Relaxed structures from a DFT study of the Σ43 (335)[1-10] symmetric tilt grain boundary in fcc Ir

They can include metastable forms and reference structures, such as a clean host or a free molecule. Learned potentials proposed many of the starting structures, and made any amorphous part.

One form of the boundary (Ir40), relaxed in r2SCAN:
{"group": "Cmc2_1", "cell": {"a": 2.719, "b": 17.828, "c": 23.886}, "sites": [["Ir", "4a", 0, 0.0125, 0.1505], ["Ir", "4a", 0, 0.0306, 0.9534], ["Ir", "4a", 0, 0.0492, 0.7568], ["Ir", "4a", 0, 0.0862, 0.3831], ["Ir", "4a", 0, 0.1078, 0.5776], ["Ir", "4a", 0, 0.1401, 0.2105], ["Ir", "4a", 0, 0.1484, 0.0224], ["Ir", "4a", 0, 0.1684, 0.8256], ["Ir", "4a", 0, 0.2068, 0.3072], ["Ir", "4a", 0, 0.2246, 0.5056], ["Ir", "4a", 0, 0.2315, 0.7164], ["Ir", "4a", 0, 0.267, 0.1084], ["Ir", "4a", 0, 0.2862, 0.9061], ["Ir", "4a", 0, 0.3409, 0.4253], ["Ir", "4a", 0, 0.3641, 0.6181], ["Ir", "4a", 0, 0.386, 0.1756], ["Ir", "4a", 0, 0.4026, 0.9801], ["Ir", "4a", 0, 0.427, 0.788], ["Ir", "4a", 0, 0.4565, 0.3544], ["Ir", "4a", 0, 0.4805, 0.5511]]}

One form of the boundary (Ir42), relaxed in r2SCAN:
{"group": "Cmc2_1", "cell": {"a": 2.719, "b": 17.828, "c": 25.094}, "sites": [["Ir", "4a", 0, 0.016, 0.3347], ["Ir", "4a", 0, 0.0378, 0.5244], ["Ir", "4a", 0, 0.0453, 0.7291], ["Ir", "4a", 0, 0.0781, 0.0948], ["Ir", "4a", 0, 0.1009, 0.9081], ["Ir", "4a", 0, 0.1344, 0.2664], ["Ir", "4a", 0, 0.1541, 0.4525], ["Ir", "4a", 0, 0.1785, 0.6351], ["Ir", "4a", 0, 0.1977, 0.1661], ["Ir", "4a", 0, 0.2176, 0.9781], ["Ir", "4a", 0, 0.2431, 0.7954], ["Ir", "4a", 0, 0.2715, 0.386], ["Ir", "4a", 0, 0.2944, 0.5712], ["Ir", "4a", 0, 0.3262, 0.2225], ["Ir", "4a", 0, 0.3354, 0.0448], ["Ir", "4a", 0, 0.3589, 0.8592], ["Ir", "4a", 0, 0.3918, 0.3144], ["Ir", "4a", 0, 0.4103, 0.5019], ["Ir", "4a", 0, 0.4294, 0.688], ["Ir", "4a", 0, 0.4521, 0.1225], ["Ir", "4a", 0, 0.4736, 0.9303]]}

One form of the boundary (Ir42), relaxed in r2SCAN:
{"group": "Cmc2_1", "cell": {"a": 2.719, "b": 17.828, "c": 25.094}, "sites": [["Ir", "4a", 0, 0.016, 0.2865], ["Ir", "4a", 0, 0.0378, 0.4762], ["Ir", "4a", 0, 0.0453, 0.6809], ["Ir", "4a", 0, 0.0781, 0.0467], ["Ir", "4a", 0, 0.1009, 0.86], ["Ir", "4a", 0, 0.1344, 0.2182], ["Ir", "4a", 0, 0.1541, 0.4043], ["Ir", "4a", 0, 0.1785, 0.587], ["Ir", "4a", 0, 0.1977, 0.1179], ["Ir", "4a", 0, 0.2176, 0.93], ["Ir", "4a", 0, 0.243, 0.7473], ["Ir", "4a", 0, 0.2715, 0.3379], ["Ir", "4a", 0, 0.2944, 0.523], ["Ir", "4a", 0, 0.3262, 0.1744], ["Ir", "4a", 0, 0.3355, 0.9966], ["Ir", "4a", 0, 0.3589, 0.811], ["Ir", "4a", 0, 0.3918, 0.2663], ["Ir", "4a", 0, 0.4102, 0.4538], ["Ir", "4a", 0, 0.4294, 0.6399], ["Ir", "4a", 0, 0.4521, 0.0744], ["Ir", "4a", 0, 0.4736, 0.8821]]}

The cleaved cell (Ir40), relaxed in r2SCAN:
40
Lattice="2.7188 0 0 -1.3594 8.9142 0 0 0 36.8856" pbc="T T F"
Ir 1.357 8.08 7.044
Ir 1.357 1.341 7.593
Ir -0.002 3.605 8.167
Ir 1.357 5.871 8.578
Ir -0.002 8.139 9.271
Ir -0.002 1.559 9.895
Ir 1.357 3.83 10.472
Ir -0.002 6.089 10.942
Ir 1.357 8.378 11.582
Ir 1.357 1.731 12.218
Ir -0.002 4.012 12.811
Ir 1.357 6.271 13.263
Ir -0.002 8.589 13.936
Ir -0.002 1.946 14.556
Ir 1.357 4.192 15.258
Ir -0.002 6.522 15.54
Ir 1.357 8.733 16.31
Ir 1.357 2.078 16.899
Ir 1.357 6.446 17.733
Ir -0.002 4.149 17.901
Ir -0.002 0.928 18.846
Ir -0.002 7.662 19.574
Ir 1.357 5.27 20.029
Ir -0.002 3.049 20.53
Ir 1.357 0.817 21.188
Ir 1.357 7.421 21.849
Ir -0.002 5.139 22.369
Ir 1.357 2.87 22.918
Ir -0.003 0.578 23.563
Ir -0.002 7.213 24.159
Ir 1.357 4.931 24.716
Ir -0.003 2.662 25.282
Ir 1.357 0.38 25.907
Ir 1.357 7.025 26.482
Ir -0.002 4.751 27.03
Ir 1.357 2.423 27.612
Ir -0.002 0.16 28.277
Ir -0.002 6.797 28.768
Ir 1.357 4.537 29.331
Ir -0.003 2.351 29.842
